Relaxed structures from a DFT study of a neutral Si atom on In's site in clean InN(10-10)

They can include metastable forms and reference structures, such as a clean host or a free molecule. Learned potentials proposed many of the starting structures, and made any amorphous part.

A slab (H16In79N80Si, net moment 0.1 μB), relaxed in r2SCAN+rVV10 with the first 48 atoms held:
176
Lattice="14.1508 0 0 0 11.4112 0 0 0 27.5" pbc="T T F"
H 0 5.147 6
H 3.538 5.147 6
H 7.075 5.147 6
H 10.613 5.147 6
H 0 10.852 6
H 3.538 10.852 6
H 7.075 10.852 6
H 10.613 10.852 6
H 0 2.487 6.701
H 3.538 2.487 6.701
H 7.075 2.487 6.701
H 10.613 2.487 6.701
H 0 8.193 6.701
H 3.538 8.193 6.701
H 7.075 8.193 6.701
H 10.613 8.193 6.701
In 0 0 7.658
In 3.538 0 7.658
In 7.075 0 7.658
In 10.613 0 7.658
N 0 2.165 7.658
N 3.538 2.165 7.658
N 7.075 2.165 7.658
N 10.613 2.165 7.658
In 0 5.706 7.658
In 3.538 5.706 7.658
In 7.075 5.706 7.658
In 10.613 5.706 7.658
N 0 7.87 7.658
N 3.538 7.87 7.658
N 7.075 7.87 7.658
N 10.613 7.87 7.658
In 1.769 2.853 8.68
In 5.307 2.853 8.68
In 8.844 2.853 8.68
In 12.382 2.853 8.68
N 1.769 5.018 8.68
N 5.307 5.018 8.68
N 8.844 5.018 8.68
N 12.382 5.018 8.68
In 1.769 8.558 8.68
In 5.307 8.558 8.68
In 8.844 8.558 8.68
In 12.382 8.558 8.68
N 1.769 10.723 8.68
N 5.307 10.723 8.68
N 8.844 10.723 8.68
N 12.382 10.723 8.68
N 1.776 2.135 10.701
N 5.307 2.141 10.702
N 8.837 2.134 10.701
N 12.382 2.137 10.699
In 1.771 5.673 10.719
In 5.307 5.672 10.717
In 8.842 5.673 10.719
In 12.382 5.67 10.718
N 1.776 7.849 10.704
N 5.307 7.845 10.699
N 8.837 7.849 10.704
N 12.382 7.844 10.7
In 1.786 11.372 10.73
In 5.307 11.381 10.722
In 8.828 11.372 10.73
In 12.382 11.376 10.719
In 0.002 2.827 11.728
In 3.54 2.833 11.735
In 7.074 2.833 11.735
In 10.611 2.827 11.728
N 0.002 4.99 11.746
N 10.611 4.989 11.746
In 0.001 8.536 11.729
In 3.544 8.535 11.738
In 7.069 8.535 11.738
In 10.612 8.536 11.729
N 0.007 10.698 11.746
N 10.607 10.698 11.746
N 3.54 4.997 11.757
N 7.073 4.997 11.757
N 3.562 10.701 11.8
N 7.051 10.701 11.801
N 0.005 2.136 13.769
N 3.536 2.129 13.774
N 7.077 2.129 13.774
N 10.608 2.136 13.769
In -0.001 5.672 13.784
In 3.555 5.677 13.796
In 7.058 5.677 13.796
In 10.614 5.672 13.784
N 0.002 7.837 13.767
N 10.611 7.837 13.767
N 3.566 7.859 13.786
N 7.047 7.858 13.785
In 0.006 11.382 13.784
In 3.551 11.387 13.841
In 7.062 11.387 13.841
In 10.607 11.382 13.784
In 1.767 2.845 14.779
In 5.307 2.768 14.795
In 8.846 2.845 14.779
In 12.382 2.828 14.779
N 5.307 4.926 14.813
N 1.776 5.006 14.804
N 8.837 5.006 14.804
N 12.382 4.988 14.801
In 1.769 8.52 14.779
In 8.845 8.52 14.779
In 12.382 8.536 14.776
In 5.307 8.585 14.817
N 1.776 10.679 14.797
N 8.838 10.678 14.797
N 12.382 10.696 14.788
N 5.307 10.807 15.096
N 5.307 1.786 16.801
N 1.778 2.119 16.817
N 8.835 2.119 16.817
N 12.382 2.129 16.826
In 5.307 5.651 16.846
N 5.307 7.798 16.807
N 12.382 7.841 16.822
N 1.805 7.855 16.84
N 8.808 7.855 16.84
In 1.832 11.374 16.83
Si 5.307 11.387 16.803
In 8.781 11.374 16.83
In 12.382 11.371 16.84
In 1.792 5.667 16.865
In 8.821 5.667 16.865
In 12.382 5.668 16.855
N 3.835 10.816 17.643
N 6.779 10.816 17.644
In 0.007 2.846 17.795
In 3.574 2.761 17.775
In 7.039 2.76 17.775
In 10.607 2.846 17.795
N 3.561 4.914 17.835
N 7.052 4.913 17.835
In 0.007 8.546 17.795
In 10.606 8.547 17.795
In 3.589 8.61 17.761
In 7.025 8.611 17.761
N 0.043 10.705 17.818
N 10.571 10.706 17.819
N 0.01 5.003 17.855
N 10.604 5.002 17.855
N 3.553 7.823 19.818
N 7.06 7.822 19.818
N 0.004 2.12 19.88
N 3.563 2.114 19.87
N 7.051 2.114 19.871
N 10.609 2.12 19.88
In 3.542 5.66 19.937
In 7.071 5.66 19.937
N 10.62 7.814 19.881
N 14.145 7.814 19.881
In 0.002 11.38 19.933
In 3.61 11.381 19.895
In 7.004 11.381 19.899
In 10.611 11.38 19.934
In 10.616 5.659 19.981
In 14.149 5.659 19.982
In 1.782 2.989 20.633
In 8.831 2.99 20.633
In 1.78 8.677 20.605
In 8.833 8.675 20.604
In 5.307 3.026 20.666
In 12.382 2.986 20.658
In 5.307 8.661 20.659
In 12.382 8.699 20.652
N 1.82 10.711 20.733
N 8.794 10.709 20.733
N 1.783 5.015 20.889
N 8.83 5.017 20.89
N 12.382 5.01 20.918
N 5.307 5.053 20.911
N 5.307 10.689 20.904
N 12.382 10.731 20.867

A slab (H16In79N80Si), relaxed in r2SCAN+rVV10 with the first 48 atoms held:
176
Lattice="14.1508 0 0 0 11.4112 0 0 0 27.5" pbc="T T F"
H 0 5.147 6
H 3.538 5.147 6
H 7.075 5.147 6
H 10.613 5.147 6
H 0 10.852 6
H 3.538 10.852 6
H 7.075 10.852 6
H 10.613 10.852 6
H 0 2.487 6.701
H 3.538 2.487 6.701
H 7.075 2.487 6.701
H 10.613 2.487 6.701
H 0 8.193 6.701
H 3.538 8.193 6.701
H 7.075 8.193 6.701
H 10.613 8.193 6.701
In 0 0 7.658
In 3.538 0 7.658
In 7.075 0 7.658
In 10.613 0 7.658
N 0 2.165 7.658
N 3.538 2.165 7.658
N 7.075 2.165 7.658
N 10.613 2.165 7.658
In 0 5.706 7.658
In 3.538 5.706 7.658
In 7.075 5.706 7.658
In 10.613 5.706 7.658
N 0 7.87 7.658
N 3.538 7.87 7.658
N 7.075 7.87 7.658
N 10.613 7.87 7.658
In 1.769 2.853 8.68
In 5.307 2.853 8.68
In 8.844 2.853 8.68
In 12.382 2.853 8.68
N 1.769 5.018 8.68
N 5.307 5.018 8.68
N 8.844 5.018 8.68
N 12.382 5.018 8.68
In 1.769 8.558 8.68
In 5.307 8.558 8.68
In 8.844 8.558 8.68
In 12.382 8.558 8.68
N 1.769 10.723 8.68
N 5.307 10.723 8.68
N 8.844 10.723 8.68
N 12.382 10.723 8.68
N 1.769 2.12 10.694
N 5.307 2.12 10.694
N 8.841 2.137 10.697
N 12.386 2.137 10.697
In 1.788 5.669 10.72
In 5.288 5.668 10.72
In 8.846 5.667 10.717
In 12.381 5.667 10.717
N 8.843 7.839 10.695
N 12.383 7.839 10.695
N 1.799 7.861 10.706
N 5.276 7.861 10.706
In 1.781 11.371 10.742
In 5.295 11.371 10.743
In 8.842 11.376 10.717
In 12.384 11.376 10.717
In 0.001 2.84 11.719
In 3.538 2.751 11.741
In 7.075 2.84 11.719
In 10.613 2.825 11.728
N 3.538 4.914 11.749
N 0.011 5.002 11.739
N 7.065 5.002 11.739
N 10.613 4.986 11.741
In 0.001 8.516 11.722
In 7.075 8.516 11.722
In 10.613 8.533 11.726
N 0.012 10.675 11.724
N 7.064 10.675 11.724
N 10.613 10.694 11.737
In 3.538 8.583 11.762
N 3.538 10.806 12.029
N 3.539 1.782 13.736
N 0.013 2.118 13.746
N 7.063 2.118 13.746
N 3.538 7.797 13.741
In 0.068 11.377 13.744
Si 3.539 11.389 13.737
In 7.008 11.377 13.744
N 10.613 2.124 13.762
In 0.024 5.67 13.786
In 3.538 5.652 13.767
In 7.052 5.67 13.786
In 10.613 5.673 13.781
N 10.613 7.842 13.761
N 0.038 7.853 13.769
N 7.038 7.854 13.769
In 10.613 11.371 13.778
N 2.066 10.801 14.586
N 5.011 10.802 14.586
In 1.799 2.752 14.746
In 5.277 2.752 14.746
In 1.819 8.581 14.736
In 5.257 8.582 14.736
In 8.836 2.823 14.763
In 12.391 2.823 14.763
N 1.792 4.912 14.767
N 5.284 4.912 14.767
N 8.833 4.987 14.778
N 12.394 4.987 14.778
In 8.833 8.528 14.767
In 12.394 8.528 14.767
N 8.79 10.694 14.752
N 12.437 10.694 14.752
N 1.786 2.113 16.791
N 5.291 2.113 16.791
N 8.838 2.123 16.801
N 12.389 2.123 16.801
In 1.776 5.657 16.813
In 5.3 5.658 16.813
In 8.843 5.657 16.841
In 12.384 5.657 16.841
N 1.78 7.841 16.758
N 5.296 7.842 16.758
N 8.841 7.825 16.804
N 12.386 7.825 16.804
In 1.827 11.368 16.766
In 5.249 11.369 16.768
In 8.832 11.368 16.816
In 12.395 11.368 16.815
In 0.012 2.836 17.772
In 3.538 2.85 17.792
In 7.064 2.837 17.772
In 10.614 2.832 17.779
N 0.015 4.99 17.829
N 3.538 5.003 17.84
N 7.061 4.991 17.83
N 10.613 4.985 17.839
In 0.013 8.533 17.767
In 3.538 8.519 17.79
In 7.063 8.533 17.767
In 10.614 8.536 17.78
N 0.05 10.691 17.752
N 3.538 10.671 17.821
N 7.026 10.691 17.752
N 10.613 10.693 17.798
N 0.008 2.099 19.847
N 7.068 2.099 19.847
N 0.011 7.805 19.849
N 7.065 7.804 19.849
N 3.538 2.102 19.862
N 10.613 2.1 19.859
N 3.538 7.802 19.869
N 10.614 7.801 19.864
In 0.02 11.358 19.9
In 3.538 11.36 19.944
In 7.056 11.358 19.902
In 10.614 11.36 19.924
In 0.007 5.649 19.958
In 3.538 5.648 19.974
In 7.069 5.649 19.959
In 10.614 5.646 19.966
In 1.768 2.972 20.647
In 5.308 2.972 20.647
In 8.839 2.969 20.629
In 12.388 2.968 20.629
In 1.77 8.684 20.641
In 5.306 8.685 20.641
In 8.839 8.678 20.619
In 12.388 8.678 20.619
N 8.83 10.708 20.819
N 12.398 10.708 20.819
N 1.769 4.997 20.901
N 5.307 4.997 20.902
N 8.839 4.994 20.885
N 12.388 4.994 20.885
N 1.768 10.712 20.871
N 5.308 10.712 20.871
